Relaxed crystal structures

CaZrGeO5 (P-1), relaxed in HSEsol:
{"group": "P-1", "cell": {"a": 5.53, "b": 5.746, "c": 7.423, "alpha": 104.4, "beta": 101.78, "gamma": 107.32}, "sites": [["Ca", "2i", 0.3468, 0.6816, 0.2036], ["Zr", "1a", 0, 0, 0], ["Zr", "1b", 0, 0, 0.5], ["Ge", "2i", 0.3145, 0.675, 0.7516], ["O", "2i", 0.0731, 0.6632, 0.8738], ["O", "2i", 0.1042, 0.9319, 0.2513], ["O", "2i", 0.2827, 0.3746, 0.6063], ["O", "2i", 0.3097, 0.8917, 0.6265], ["O", "2i", 0.3974, 0.2451, 0.056]]}
